Relaxed structures from a DFT study of the Ga vacancy at the Ga core of the 90° Shockley partial in GaAs (F-43m)

They can include metastable forms and reference structures, such as a clean host or a free molecule. Learned potentials proposed many of the starting structures, and made any amorphous part.

The defect in the dipole's cell (As288Ga287, charge -3), relaxed in r2SCAN:
575
Lattice="19.6274 -19.6999 0.0151 21.968 19.6999 -0.0305 0 0 16.0337" pbc="T T T"
As 20.455 -16.831 0.04
Ga 22.747 -16.004 0.039
As 15.679 -13.55 0.033
As 22.63 -13.547 0.022
Ga 17.998 -12.723 0.03
Ga 24.911 -12.688 0.012
As 10.981 -10.265 0.037
As 17.967 -10.26 0.017
Ga 13.314 -9.424 0.013
Ga 20.285 -9.441 0.01
As 20.316 -6.981 0.001
Ga 29.467 -6.237 -0.001
Ga 8.658 -6.052 0.036
Ga 15.695 -6.143 0
As 36.196 -3.733 0.028
As 8.627 -3.571 0.043
Ga 3.852 -2.863 0.043
As 38.179 -0.429 0.017
Ga 13.544 0.516 -0.005
As 35.434 2.806 0.028
As 7.682 2.932 0.017
Ga 37.741 3.685 0.021
Ga 9.942 3.799 0.037
As 16.642 6.126 -0.01
As 30.598 6.096 0.025
As 23.571 6.164 -0.011
Ga 32.943 6.94 0.02
Ga 18.945 6.96 -0.014
Ga 25.91 6.98 -0.003
As 18.999 9.419 -0.005
As 25.959 9.449 0.001
Ga 14.427 10.23 0.012
Ga 21.302 10.256 -0.007
Ga 28.292 10.286 0.016
As 14.397 12.666 0.047
As 21.284 12.714 -0.003
As 28.296 12.763 0.009
Ga 16.668 13.524 0.003
Ga 23.592 13.544 -0.001
As 23.507 16 0
Ga 18.834 16.817 0.005
Ga 31.747 -2.993 0.105
As 3.524 -0.411 0.118
Ga 35.812 0.329 0.086
Ga 1.169 0.413 0.053
Ga 30.591 3.604 0.061
Ga 8.316 0.524 0.169
As 32.231 -0.679 0.432
As 12.218 -3.59 1.925
As 28.737 -0.475 1.934
As 14.879 -0.371 1.935
Ga 17.256 0.407 1.939
Ga 24.294 0.42 1.919
As 16.99 -16.831 2.043
Ga 19.291 -16 2.041
As 19.176 -13.543 2.029
As 26.059 -13.496 2.001
Ga 14.47 -12.761 2.038
Ga 21.481 -12.724 2.024
As 14.466 -10.276 2.024
As 21.438 -10.266 2.012
As 28.306 -10.237 1.984
Ga 30.619 -9.484 1.991
Ga 9.816 -9.392 2.041
Ga 16.797 -9.44 2.022
Ga 23.738 -9.435 2.007
As 30.611 -7.062 1.988
As 16.834 -6.971 2.017
As 23.758 -6.983 1.998
As 9.834 -6.901 2.039
Ga 19.168 -6.155 2.005
Ga 26.062 -6.171 1.989
Ga 12.178 -6.056 1.969
As 19.284 -3.695 2.002
As 26.146 -3.718 1.983
As 5.085 -3.647 2.048
Ga 21.62 -2.862 1.985
Ga 28.452 -2.929 1.98
Ga 14.606 -2.818 1.963
Ga 35.1 -2.835 2.043
As 21.925 -0.412 1.966
Ga 39.317 0.411 2.008
As 10.878 2.721 1.977
As 4.269 2.872 2.025
As 17.629 2.851 1.976
As 24.613 2.869 1.97
Ga 34.179 3.53 2.045
Ga 13.032 3.747 2.009
Ga 19.951 3.686 1.974
Ga 27 3.656 1.98
Ga 6.52 3.761 2.003
As 34.104 6.048 2.018
As 20.093 6.145 1.987
As 27.08 6.132 1.992
As 13.235 6.187 1.993
Ga 29.435 6.934 2.035
Ga 8.716 7.033 1.957
Ga 15.528 6.964 1.997
Ga 22.41 6.983 1.989
As 15.566 9.41 2.008
As 22.466 9.444 1.997
As 29.462 9.426 2.019
Ga 17.852 10.247 1.997
Ga 24.787 10.277 2.001
As 17.826 12.698 2
As 24.781 12.741 2.004
Ga 20.115 13.529 2
Ga 27.106 13.588 2.014
As 20.018 15.979 1.996
Ga 22.302 16.813 1.998
As 22.014 19.271 2.007
Ga 32.888 -6.224 2.08
As 32.859 -3.801 2.128
Ga 7.423 -2.759 2.088
As 34.657 -0.448 2.076
Ga 4.775 0.434 2.075
As 31.719 2.731 2.091
As 7.205 -0.294 2.221
Ga 31.052 0.325 2.266
As 11.542 -0.299 3.525
Ga 27.628 0.389 3.901
Ga 35.968 0.378 3.913
Ga 9.882 3.841 3.876
As 20.455 -16.831 4.044
Ga 22.748 -16.005 4.045
As 15.694 -13.545 4.036
As 22.629 -13.549 4.028
Ga 18.009 -12.721 4.031
Ga 24.919 -12.718 4.018
As 10.98 -10.272 4.038
As 17.976 -10.262 4.02
As 24.868 -10.269 4.009
Ga 27.161 -9.461 3.994
Ga 13.305 -9.401 4.02
Ga 20.291 -9.442 4.014
As 20.322 -6.984 4.004
As 27.158 -7.029 3.993
As 13.322 -6.916 4.001
Ga 29.469 -6.308 3.987
Ga 22.633 -6.152 3.999
Ga 15.668 -6.104 4.013
Ga 8.678 -5.998 4.049
As 29.471 -3.898 3.969
As 22.742 -3.697 3.987
As 36.248 -3.74 4.014
As 15.746 -3.635 4.007
Ga 3.819 -2.871 4.035
Ga 18.117 -2.851 3.993
Ga 25.058 -2.875 3.982
Ga 11.2 -2.653 3.993
As 3.524 -0.412 4.024
As 18.373 -0.399 3.983
As 25.317 -0.422 3.961
As 38.298 -0.429 4.048
Ga 1.189 0.415 4.018
Ga 13.814 0.373 4.022
Ga 20.754 0.418 3.964
As 14.227 2.844 3.951
As 28.14 2.817 4.005
As 35.463 2.827 4.041
As 21.1 2.866 3.972
As 7.592 3.022 4.033
Ga 16.512 3.67 3.986
Ga 23.447 3.695 3.971
Ga 37.765 3.695 4.014
As 16.654 6.13 3.995
As 23.572 6.159 3.986
As 9.831 6.268 3.969
Ga 32.942 6.932 4.017
Ga 12.125 7.026 3.987
Ga 18.952 6.961 3.992
Ga 25.911 6.98 3.99
As 19.001 9.417 3.996
As 12.131 9.455 3.995
As 25.963 9.452 4
Ga 14.434 10.224 4.014
Ga 21.301 10.254 4.001
Ga 28.298 10.296 4.014
As 14.423 12.654 4.039
As 21.279 12.709 4.004
As 28.312 12.779 4.014
Ga 16.692 13.519 4.011
Ga 23.583 13.537 4.005
As 23.485 15.992 4.005
Ga 18.883 16.815 4.013
As 8.722 -3.502 4.07
Ga 31.701 -3.026 4.146
Ga 30.586 3.571 4.088
As 30.597 6.073 4.06
Ga 8.115 0.638 4.374
As 31.224 -0.626 4.627
Ga 10.351 0.582 5.399
As 28.898 -0.596 5.735
Ga 28.441 -2.989 5.949
As 34.9 -0.452 5.94
As 10.91 2.946 5.906
As 19.176 -13.544 6.039
As 26.042 -13.495 6.044
Ga 14.513 -12.717 6.036
Ga 21.48 -12.725 6.033
As 21.437 -10.267 6.021
As 14.487 -10.249 6.02
As 28.305 -10.234 6.004
Ga 30.612 -9.464 6.014
Ga 9.816 -9.403 6.041
Ga 16.815 -9.429 6.019
Ga 23.737 -9.436 6.011
As 16.848 -6.967 6.001
As 23.757 -6.985 6.004
As 30.611 -7.035 6.015
As 9.828 -6.916 6.045
Ga 19.177 -6.15 6.002
Ga 26.062 -6.181 5.996
Ga 12.176 -6.069 6.028
As 5.01 -3.704 6.041
As 19.292 -3.693 5.982
As 26.135 -3.736 5.99
As 12.227 -3.595 6.031
Ga 21.623 -2.861 5.985
Ga 35.112 -2.915 6.012
Ga 7.316 -2.821 6.033
Ga 14.615 -2.785 6.049
As 21.905 -0.409 5.962
Ga 17.251 0.413 6.028
Ga 24.234 0.437 5.959
Ga 39.398 0.423 6.028
As 4.238 2.872 6.047
As 17.66 2.858 5.985
As 24.589 2.88 5.983
Ga 13.196 3.717 5.961
Ga 19.975 3.685 5.983
Ga 26.962 3.691 5.976
Ga 34.265 3.677 6.04
Ga 6.499 3.761 6.043
As 20.102 6.147 5.994
As 34.157 6.144 6.026
As 13.245 6.17 5.978
As 27.064 6.154 6.001
Ga 8.701 7.03 5.978
Ga 15.537 6.969 5.999
Ga 22.416 6.973 5.993
Ga 29.418 6.956 6.032
As 15.57 9.414 6.015
As 22.461 9.432 6.003
As 29.453 9.436 6.023
Ga 17.864 10.237 6.003
Ga 24.778 10.253 6.006
As 17.843 12.682 6.004
As 24.754 12.711 6.011
Ga 20.129 13.529 6.015
Ga 27.07 13.543 6.01
As 20.039 15.981 6.017
Ga 22.323 16.821 6.021
As 22.102 19.286 6.037
As 16.989 -16.831 6.056
Ga 19.292 -16.002 6.053
Ga 32.91 -6.259 6.059
As 32.886 -3.829 6.107
As 6.761 -0.412 6.138
As 14.865 -0.331 6.128
Ga 4.492 0.407 6.099
As 31.927 2.805 6.113
Ga 32.63 0.416 6.337
As 10.188 -0.401 7.68
Ga 27.843 0.41 7.83
Ga 10.827 -2.785 7.931
As 25.437 -0.409 7.904
Ga 35.961 0.373 7.944
Ga 9.872 3.778 7.929
As 15.687 -13.545 8.047
As 22.629 -13.539 8.043
Ga 18.008 -12.721 8.044
Ga 24.908 -12.673 8.032
As 17.972 -10.259 8.028
As 24.879 -10.227 8.02
Ga 13.316 -9.435 8.029
Ga 20.29 -9.438 8.024
Ga 27.18 -9.413 8.003
As 13.359 -6.967 8.002
As 20.32 -6.977 8.011
As 27.2 -6.968 8.004
Ga 29.51 -6.183 8.011
Ga 8.601 -6.121 8.049
Ga 15.701 -6.149 8.011
Ga 22.634 -6.146 8.005
As 36.243 -3.78 8.011
As 15.825 -3.693 7.992
As 22.747 -3.686 7.991
As 29.566 -3.729 7.995
Ga 18.175 -2.87 7.997
Ga 25.065 -2.853 7.98
As 18.499 -0.424 7.966
As 38.282 -0.431 8.026
Ga 20.815 0.423 7.969
As 35.459 2.817 8.044
As 7.631 2.876 8.022
As 21.114 2.873 7.991
As 28.167 2.851 7.957
As 14.345 3.007 7.989
Ga 23.45 3.705 7.99
Ga 37.773 3.695 8.037
Ga 16.621 3.756 7.993
As 30.596 6.092 8.032
As 9.833 6.216 7.969
As 16.699 6.192 8.003
As 23.568 6.161 8.003
Ga 32.937 6.946 8.025
Ga 12.131 6.989 7.979
Ga 18.99 6.999 8.003
Ga 25.903 6.97 8.01
As 12.131 9.421 7.989
As 19.018 9.446 8.013
As 25.943 9.432 8.016
Ga 14.429 10.218 8.021
Ga 21.318 10.264 8.013
Ga 28.272 10.255 8.028
As 21.288 12.717 8.021
As 28.251 12.719 8.023
Ga 16.696 13.481 8.007
Ga 23.592 13.539 8.022
As 23.495 15.992 8.03
Ga 18.872 16.803 8.021
As 20.448 -16.831 8.067
Ga 22.733 -15.999 8.059
As 10.979 -10.264 8.05
As 8.514 -3.667 8.055
Ga 3.832 -2.873 8.066
Ga 1.18 0.414 8.114
Ga 7.91 0.39 8.12
Ga 30.591 3.6 8.059
As 14.41 12.655 8.055
Ga 31.887 -3.008 8.169
As 3.503 -0.421 8.161
Ga 13.864 0.622 8.225
As 32.451 -0.62 8.645
Ga 11.644 0.62 9.302
As 34.707 -0.603 9.806
As 12.25 -3.588 9.879
As 28.736 -0.461 9.899
Ga 24.29 0.428 9.93
As 10.962 2.937 9.918
As 26.048 -13.508 10.019
Ga 21.481 -12.721 10.045
As 14.469 -10.284 10.038
As 21.439 -10.262 10.029
As 28.301 -10.243 10
Ga 30.612 -9.495 10.002
Ga 16.802 -9.449 10.035
Ga 23.739 -9.426 10.025
As 30.604 -7.071 10.003
As 16.843 -6.981 10.025
As 23.762 -6.973 10.011
As 9.835 -6.906 10.047
Ga 19.174 -6.158 10.018
Ga 26.067 -6.157 10.003
Ga 12.186 -6.067 9.968
As 19.298 -3.696 10.009
As 26.151 -3.702 9.988
Ga 35.112 -3.019 10.029
Ga 21.628 -2.856 9.996
Ga 28.461 -2.919 9.99
Ga 14.683 -2.82 9.974
As 15.205 -0.406 10
As 21.933 -0.406 9.976
Ga 17.483 0.411 10.003
As 4.25 2.865 10.047
As 17.696 2.871 9.999
As 24.611 2.874 9.988
Ga 34.154 3.554 10.035
Ga 6.502 3.746 10
Ga 19.997 3.702 10.004
Ga 26.996 3.659 9.996
Ga 13.203 3.822 9.97
As 27.078 6.133 10.009
As 34.098 6.06 10.025
As 13.263 6.243 10.004
As 20.114 6.159 10.009
Ga 29.431 6.938 10.044
Ga 8.699 7.026 9.964
Ga 15.565 6.991 10.009
Ga 22.425 6.987 10.012
As 15.579 9.427 10.024
As 22.469 9.445 10.02
As 29.461 9.427 10.031
Ga 17.867 10.254 10.021
Ga 24.787 10.269 10.023
As 17.833 12.702 10.03
As 24.771 12.729 10.029
Ga 20.123 13.53 10.027
Ga 27.091 13.565 10.035
As 20.021 15.982 10.032
Ga 22.307 16.816 10.034
As 16.997 -16.827 10.069
Ga 19.301 -15.997 10.071
As 19.176 -13.541 10.051
Ga 14.472 -12.765 10.05
Ga 9.818 -9.397 10.057
Ga 32.895 -6.298 10.102
As 5.048 -3.675 10.074
Ga 7.369 -2.797 10.107
Ga 4.698 0.419 10.143
Ga 39.311 0.419 10.06
As 31.694 2.761 10.116
As 22.015 19.276 10.072
As 32.86 -3.875 10.196
As 7.07 -0.345 10.281
Ga 31.012 0.37 10.338
As 11.784 -0.372 11.587
Ga 11.219 -2.756 11.937
Ga 27.636 0.385 11.903
Ga 9.847 3.816 11.944
Ga 24.916 -12.721 12.037
As 17.969 -10.27 12.039
As 24.863 -10.273 12.025
Ga 27.157 -9.467 12.011
Ga 13.308 -9.407 12.032
Ga 20.286 -9.446 12.032
As 20.32 -6.987 12.021
As 27.149 -7.035 12.006
As 13.333 -6.923 12.002
Ga 29.461 -6.324 12.006
Ga 22.63 -6.151 12.013
Ga 15.685 -6.13 12.025
As 29.448 -3.912 11.98
As 15.79 -3.667 12.013
As 22.739 -3.694 12.001
Ga 18.157 -2.86 12.012
Ga 25.053 -2.868 11.99
As 25.318 -0.416 11.97
As 38.092 -0.432 11.99
Ga 14.064 0.387 11.979
Ga 20.837 0.42 12.018
Ga 35.692 0.393 12.001
As 28.134 2.819 12.022
As 35.414 2.845 12.034
As 14.263 2.869 11.959
As 21.12 2.872 12.011
As 7.584 2.977 12.024
Ga 16.552 3.685 11.995
Ga 23.462 3.7 12.002
Ga 37.754 3.681 12.029
As 16.668 6.143 12.013
As 9.838 6.247 11.956
As 23.582 6.163 12.012
Ga 32.938 6.934 12.037
Ga 12.129 7.027 12.003
Ga 18.965 6.971 12.013
Ga 25.919 6.983 12.014
As 19.005 9.426 12.024
As 12.125 9.452 12.009
As 25.97 9.454 12.022
Ga 14.436 10.202 12.038
Ga 21.306 10.258 12.024
Ga 28.305 10.299 12.032
As 21.281 12.715 12.032
As 28.322 12.784 12.031
Ga 16.681 13.506 12.041
Ga 23.587 13.54 12.032
As 23.49 15.995 12.038
Ga 18.848 16.815 12.028
As 20.463 -16.833 12.076
Ga 22.756 -16.007 12.075
As 15.676 -13.558 12.054
As 22.628 -13.552 12.051
Ga 17.998 -12.731 12.051
As 10.981 -10.27 12.055
Ga 8.691 -6.002 12.06
As 36.22 -3.746 12.074
As 8.729 -3.497 12.069
Ga 3.827 -2.869 12.075
As 3.543 -0.409 12.133
As 18.491 -0.413 12.055
Ga 1.191 0.412 12.093
Ga 30.562 3.61 12.114
As 30.587 6.098 12.074
As 14.42 12.626 12.073
Ga 31.671 -3.042 12.186
Ga 8.17 0.598 12.341
As 31.132 -0.638 12.605
Ga 10.431 0.592 13.336
As 28.856 -0.632 13.752
As 10.892 2.965 13.939
As 21.428 -10.274 14.039
As 28.305 -10.253 14.013
As 14.483 -10.249 14.038
Ga 30.608 -9.477 14.033
Ga 16.812 -9.434 14.04
Ga 23.728 -9.445 14.027
As 30.594 -7.053 14.034
As 16.848 -6.973 14.027
As 23.744 -6.994 14.019
Ga 19.179 -6.157 14.024
Ga 26.048 -6.197 14.013
Ga 12.193 -6.072 14.026
As 26.102 -3.751 14
As 19.299 -3.7 14.014
As 12.258 -3.596 14.018
Ga 28.406 -3.032 13.969
Ga 21.632 -2.865 14.011
Ga 14.646 -2.829 14.032
As 21.941 -0.415 14.021
As 34.721 -0.447 14.042
Ga 24.27 0.432 14.001
Ga 39.242 0.406 14.026
As 17.637 2.858 14.017
As 24.599 2.879 14.012
Ga 13.169 3.732 13.951
Ga 19.966 3.685 14.013
Ga 26.968 3.688 14.006
As 20.099 6.146 14.018
As 34.15 6.139 14.042
As 13.242 6.18 13.993
As 27.071 6.154 14.024
Ga 8.717 7.01 13.988
Ga 15.536 6.965 14.018
Ga 22.418 6.977 14.017
As 15.569 9.408 14.043
As 22.468 9.437 14.024
As 29.459 9.448 14.044
Ga 17.856 10.244 14.028
Ga 24.789 10.264 14.027
As 17.828 12.694 14.041
As 24.777 12.726 14.031
Ga 20.114 13.539 14.032
Ga 27.1 13.567 14.033
As 20.014 15.995 14.037
Ga 22.302 16.826 14.038
As 21.994 19.284 14.039
As 16.966 -16.833 14.07
Ga 19.28 -16.01 14.07
As 19.164 -13.551 14.059
As 26.055 -13.501 14.053
Ga 14.505 -12.719 14.058
Ga 21.472 -12.732 14.053
Ga 9.822 -9.398 14.063
As 9.844 -6.903 14.06
Ga 32.89 -6.276 14.08
As 32.837 -3.858 14.136
As 5.063 -3.675 14.063
Ga 35.042 -2.899 14.063
Ga 7.384 -2.783 14.078
As 14.905 -0.378 14.114
Ga 17.296 0.412 14.053
As 31.883 2.838 14.116
As 4.276 2.873 14.068
Ga 34.227 3.669 14.074
Ga 6.537 3.758 14.057
Ga 29.421 6.966 14.062
Ga 4.642 0.42 14.168
As 6.985 -0.358 14.267
Ga 32.385 0.426 14.367
As 10.896 -0.208 15.668
As 25.47 -0.421 15.94
Ga 27.88 0.397 15.884
As 24.867 -10.246 16.033
Ga 27.167 -9.447 16.016
As 13.351 -6.953 16.025
As 27.167 -7.011 16.019
Ga 22.632 -6.153 16.027
As 29.481 -3.811 16.008
As 15.805 -3.688 16.026
As 22.746 -3.693 16.019
Ga 18.158 -2.877 16.02
Ga 25.068 -2.863 16.01
Ga 10.981 -2.67 15.963
As 18.458 -0.428 16.021
Ga 20.794 0.417 16.007
As 28.176 2.844 15.983
As 14.152 2.921 16.019
As 21.104 2.867 16.014
Ga 16.491 3.664 16.016
Ga 23.447 3.704 16.013
As 9.849 6.231 15.988
Ga 12.139 6.997 16.011
As 12.136 9.427 16.01
